Relaxed structures: P21/c ZrO2(110) on C2/c LuNbO4(010)

2 cells of ZrO2(110) on 3 of LuNbO4(010), with [001] along [101]; the film is strained by +3.8% and −3.5% in the plane and −0.4% along its normal. The learned potential PET-MAD placed the film on the substrate, for up to three pairs of terminations. DFT then relaxed up to 6 Å on each side of the interface, with the rest of the substrate held and the rest of the film rigid, and the same atoms of each slab alone.

The interface (24 Lu, 24 Nb, 176 O and 40 Zr atoms), relaxed in r2SCAN+rVV10:
264
Lattice="0.3461 5.1506 0 -15.0567 0 0 0 0 51.84" pbc="T T F"
O -12.328 1.109 6.508
O -7.309 1.109 6.508
O -2.29 1.109 6.508
O -9.907 4.057 6.511
O -4.888 4.057 6.511
O 0.131 4.057 6.511
Nb -11.295 0.005 7.539
Nb -6.276 0.005 7.539
Nb -1.257 0.005 7.539
Lu -13.632 2.579 7.507
Lu -8.614 2.579 7.507
Lu -3.595 2.579 7.507
O -10.069 1.246 8.383
O -5.05 1.246 8.383
O -0.031 1.246 8.383
O -12.167 3.906 8.377
O -7.148 3.906 8.377
O -2.129 3.906 8.377
O -12.631 1.306 9.18
O -7.613 1.306 9.18
O -2.594 1.306 9.18
O -14.623 3.845 9.184
O -9.604 3.845 9.184
O -4.585 3.845 9.184
Nb -13.802 0.002 9.959
Nb -8.783 0.002 9.959
Nb -3.764 0.002 9.959
Lu -11.119 2.576 10.195
Lu -6.1 2.576 10.195
Lu -1.081 2.576 10.195
O -9.991 0.864 11.073
O -4.973 0.864 11.073
O 0.046 0.864 11.073
O -12.247 4.286 11.072
O -7.228 4.286 11.072
O -2.209 4.286 11.072
O -12.418 1.707 11.916
O -7.399 1.707 11.916
O -2.38 1.707 11.916
O -9.821 3.443 11.916
O -4.802 3.443 11.916
O 0.216 3.443 11.916
Lu -11.293 0 12.826
Lu -6.274 0 12.826
Lu -1.255 0 12.826
Nb -13.629 2.575 13.023
Nb -8.61 2.575 13.023
Nb -3.591 2.575 13.023
O -14.776 1.284 13.86
O -9.757 1.284 13.86
O -4.738 1.284 13.86
O -12.482 3.867 13.86
O -7.463 3.867 13.86
O -2.444 3.867 13.86
O -12.266 1.284 14.541
O -7.247 1.284 14.541
O -2.229 1.284 14.541
O -9.973 3.867 14.541
O -4.954 3.867 14.541
O 0.065 3.867 14.541
Nb -11.12 2.575 15.378
Nb -6.101 2.575 15.378
Nb -1.082 2.575 15.378
Lu -13.802 0 15.575
Lu -8.783 0 15.575
Lu -3.764 0 15.575
O -14.927 1.707 16.485
O -9.908 1.707 16.485
O -4.889 1.707 16.485
O -12.331 3.443 16.485
O -7.312 3.443 16.485
O -2.293 3.443 16.485
O -12.504 0.868 17.271
O -7.485 0.868 17.271
O -2.466 0.868 17.271
O -14.754 4.283 17.271
O -9.735 4.283 17.271
O -4.716 4.283 17.271
Lu -13.629 2.575 18.181
Lu -8.61 2.575 18.181
Lu -3.591 2.575 18.181
Nb -11.293 0 18.378
Nb -6.274 0 18.378
Nb -1.255 0 18.378
O -10.146 1.291 19.215
O -5.127 1.291 19.215
O -0.108 1.291 19.215
O -12.093 3.86 19.215
O -7.074 3.86 19.215
O -2.056 3.86 19.215
O -12.655 1.291 19.896
O -7.636 1.291 19.896
O -2.617 1.291 19.896
O -14.603 3.86 19.896
O -9.584 3.86 19.896
O -4.565 3.86 19.896
Nb -13.802 0 20.733
Nb -8.783 0 20.733
Nb -3.764 0 20.733
Lu -11.12 2.575 20.93
Lu -6.101 2.575 20.93
Lu -1.082 2.575 20.93
O -9.994 0.868 21.84
O -4.976 0.868 21.84
O 0.043 0.868 21.84
O -12.245 4.283 21.84
O -7.226 4.283 21.84
O -2.207 4.283 21.84
O -2.412 1.703 22.48
O -7.417 1.714 22.578
O -9.83 3.417 22.648
O -4.764 3.533 22.571
O -12.48 1.643 22.722
O 0.225 3.41 22.862
Lu -1.302 0.047 23.468
Lu -6.239 0.067 23.516
Nb -3.555 2.605 23.642
Lu -11.004 5.069 23.583
Nb -8.592 2.561 23.726
Nb -13.649 2.443 23.953
O -4.973 1.626 24.418
O -7.351 3.864 24.45
O -9.801 1.232 24.529
O -12.245 3.558 24.644
O -2.245 3.728 24.569
O -14.967 1.185 24.695
O -2.55 1.233 24.966
O -7.302 1.305 25.188
O -9.817 3.781 25.331
O -12.302 1.013 25.371
O -4.859 4.149 25.357
O -14.621 3.462 25.693
Nb -1.234 2.47 25.863
Nb -6.066 2.712 25.889
Nb -11.016 2.342 25.955
Lu -8.295 5.144 26.193
Lu -3.537 0.094 26.682
O -7.444 3.354 26.956
O -4.847 1.953 27.085
Lu -13.345 4.715 27.143
O -1.544 1.211 27.238
O -9.721 1.586 27.162
O -1.825 3.682 27.18
O -12.141 2.928 27.298
O -7.19 0.8 28.547
O -12.019 0.076 28.638
O -14.457 0.967 28.611
O -14.251 3.498 28.718
O -3.854 5.145 28.704
Zr -8.607 2.348 28.936
Zr -1.116 2.437 28.98
Zr -5.128 1.93 29.212
Zr -12.677 2.04 29.206
O -6.724 3.192 29.216
O -3.129 2.467 29.468
O -10.688 2.502 29.563
O -8.923 4.33 29.722
O -1.293 4.277 29.987
Zr -6.888 4.824 30.377
Zr -14.369 4.856 30.416
Zr -10.842 4.442 30.454
Zr -3.29 4.391 30.558
O -8.327 1.563 30.755
O -0.648 1.627 30.757
O -12.761 3.416 30.832
O -12.893 0.819 30.932
O -5.405 0.766 30.888
O -5.059 3.363 30.901
O -10.648 0.452 32.213
O -3.123 0.469 32.22
O -10.4 3.039 32.328
O -2.829 3.026 32.35
O -7.476 4.739 32.352
O 0.097 4.786 32.373
Zr -12.303 2.023 32.557
Zr -4.801 2.017 32.55
Zr -8.81 1.591 32.714
Zr -1.251 1.603 32.732
O -14.326 2.128 33.138
O -6.801 2.105 33.122
O -12.464 3.854 33.638
O -4.936 3.854 33.638
Zr -10.493 4.407 34.038
Zr -2.965 4.407 34.038
Zr -14.472 3.983 34.206
Zr -6.944 3.983 34.206
O -11.867 1.192 34.356
O -4.338 1.192 34.356
O -8.86 2.984 34.411
O -1.332 2.984 34.411
O -8.991 0.394 34.492
O -1.462 0.394 34.492
O -14.294 0.036 35.874
O -6.766 0.036 35.874
O -14.079 2.598 35.954
O -6.55 2.598 35.954
O -11.075 4.392 36.011
O -3.546 4.392 36.011
Zr -8.468 1.602 36.16
Zr -0.939 1.602 36.16
Zr -12.446 1.177 36.329
Zr -4.917 1.177 36.329
O -10.475 1.732 36.727
O -2.947 1.732 36.727
O -8.621 3.44 37.263
O -1.092 3.44 37.263
Zr -14.178 3.993 37.663
Zr -6.65 3.993 37.663
Zr -10.629 3.569 37.831
Zr -3.1 3.569 37.831
O -8.024 0.779 37.982
O -0.495 0.779 37.982
O -12.545 2.57 38.037
O -5.017 2.57 38.037
O -12.329 5.131 38.118
O -4.801 5.131 38.118
O -10.105 4.773 39.499
O -2.577 4.773 39.499
O -10.235 2.185 39.58
O -2.707 2.185 39.58
O -14.76 3.979 39.636
O -7.232 3.979 39.636
Zr -12.153 1.189 39.785
Zr -4.624 1.189 39.785
Zr -8.602 0.763 39.954
Zr -1.074 0.763 39.954
O -14.16 1.319 40.352
O -6.632 1.319 40.352
O -12.294 3.026 40.867
O -4.766 3.026 40.867
Zr -10.297 3.584 41.225
Zr -2.768 3.584 41.225
Zr -14.325 3.137 41.424
Zr -6.796 3.137 41.424
O -11.706 0.367 41.616
O -4.177 0.367 41.616
O -8.706 2.16 41.645
O -1.177 2.16 41.645
O -8.444 4.715 41.773
O -0.916 4.715 41.773
O -13.702 4.313 43.079
O -6.174 4.313 43.079
O -13.985 1.765 43.203
O -6.457 1.765 43.203
O -10.799 3.562 43.205
O -3.271 3.562 43.205
Zr -12.296 0.345 43.636
Zr -4.768 0.345 43.636
Zr -8.271 0.714 43.559
Zr -0.742 0.714 43.559
O -10.31 0.905 44.003
O -2.782 0.905 44.003
O -8.448 2.495 44.847
O -0.92 2.495 44.847
Zr -13.94 3.213 44.8
Zr -6.412 3.213 44.8
Zr -10.569 2.741 44.915
Zr -3.04 2.741 44.915
O -12.381 1.78 45.189
O -4.853 1.78 45.189
O -7.419 4.926 45.218
O 0.11 4.926 45.218
O -12.059 4.218 45.288
O -4.531 4.218 45.288

The strained slab of P21/c ZrO2(110) alone (80 O and 40 Zr atoms), relaxed in r2SCAN+rVV10:
120
Lattice="0.3461 5.1506 0 -15.0567 0 0 0 0 30.24" pbc="T T F"
O -14.548 0.976 6.833
O -7.019 0.976 6.833
O -11.67 0.261 6.916
O -4.141 0.262 6.916
O -14.227 3.418 6.925
O -6.699 3.418 6.925
Zr -8.516 2.448 7.197
Zr -0.988 2.448 7.197
Zr -12.666 1.981 7.312
Zr -5.138 1.981 7.312
O -10.633 2.696 7.27
O -3.104 2.696 7.269
O -8.772 4.272 8.117
O -1.244 4.272 8.118
Zr -14.312 4.843 8.478
Zr -6.783 4.843 8.478
Zr -10.806 4.47 8.563
Zr -3.278 4.47 8.563
O -8.284 1.62 8.909
O -0.757 1.619 8.909
O -12.627 3.411 8.914
O -5.099 3.411 8.915
O -12.906 0.865 9.041
O -5.377 0.865 9.041
O -10.636 0.471 10.341
O -3.107 0.471 10.342
O -10.372 3.026 10.469
O -2.844 3.026 10.469
O -7.378 4.812 10.497
O 0.151 4.812 10.497
Zr -12.289 2.045 10.689
Zr -4.761 2.045 10.689
Zr -8.784 1.602 10.882
Zr -1.256 1.602 10.882
O -14.315 2.155 11.244
O -6.786 2.155 11.244
O -12.451 3.867 11.762
O -4.922 3.867 11.762
Zr -10.48 4.42 12.162
Zr -2.952 4.42 12.162
Zr -14.459 3.996 12.33
Zr -6.93 3.996 12.33
O -11.854 1.206 12.48
O -4.325 1.206 12.48
O -8.847 2.997 12.535
O -1.318 2.997 12.535
O -8.977 0.407 12.616
O -1.449 0.407 12.616
O -14.281 0.05 13.997
O -6.753 0.05 13.997
O -14.065 2.612 14.078
O -6.537 2.612 14.078
O -11.062 4.406 14.134
O -3.533 4.406 14.134
Zr -8.454 1.616 14.284
Zr -0.926 1.616 14.284
Zr -12.432 1.19 14.453
Zr -4.904 1.19 14.453
O -10.462 1.746 14.851
O -2.934 1.746 14.851
O -8.607 3.454 15.387
O -1.079 3.454 15.387
Zr -14.165 4.006 15.787
Zr -6.637 4.006 15.787
Zr -10.615 3.583 15.955
Zr -3.087 3.583 15.955
O -8.01 0.792 16.105
O -0.482 0.792 16.105
O -12.532 2.584 16.16
O -5.003 2.584 16.16
O -12.316 5.144 16.241
O -4.788 5.144 16.241
O -10.092 4.787 17.622
O -2.563 4.787 17.622
O -10.222 2.198 17.703
O -2.694 2.198 17.703
O -14.746 3.992 17.759
O -7.218 3.992 17.759
Zr -12.139 1.202 17.909
Zr -4.611 1.202 17.909
Zr -8.589 0.776 18.078
Zr -1.061 0.776 18.078
O -14.147 1.332 18.476
O -6.619 1.332 18.476
O -12.281 3.04 18.99
O -4.753 3.04 18.99
Zr -10.283 3.597 19.349
Zr -2.755 3.597 19.349
Zr -14.311 3.15 19.547
Zr -6.783 3.15 19.547
O -11.692 0.38 19.74
O -4.164 0.38 19.74
O -8.692 2.174 19.768
O -1.164 2.174 19.768
O -8.431 4.728 19.896
O -0.903 4.728 19.896
O -13.689 4.327 21.202
O -6.16 4.327 21.202
O -13.972 1.779 21.326
O -6.444 1.779 21.326
O -10.786 3.575 21.329
O -3.257 3.575 21.329
Zr -8.257 0.728 21.682
Zr -0.729 0.728 21.682
Zr -12.283 0.358 21.76
Zr -4.754 0.358 21.76
O -10.297 0.918 22.127
O -2.768 0.918 22.127
Zr -13.927 3.227 22.924
Zr -6.398 3.227 22.924
O -8.435 2.508 22.97
O -0.907 2.508 22.97
Zr -10.555 2.754 23.038
Zr -3.027 2.754 23.038
O -12.368 1.794 23.313
O -4.839 1.794 23.313
O -7.405 4.939 23.341
O 0.123 4.939 23.341
O -12.045 4.232 23.411
O -4.517 4.232 23.411
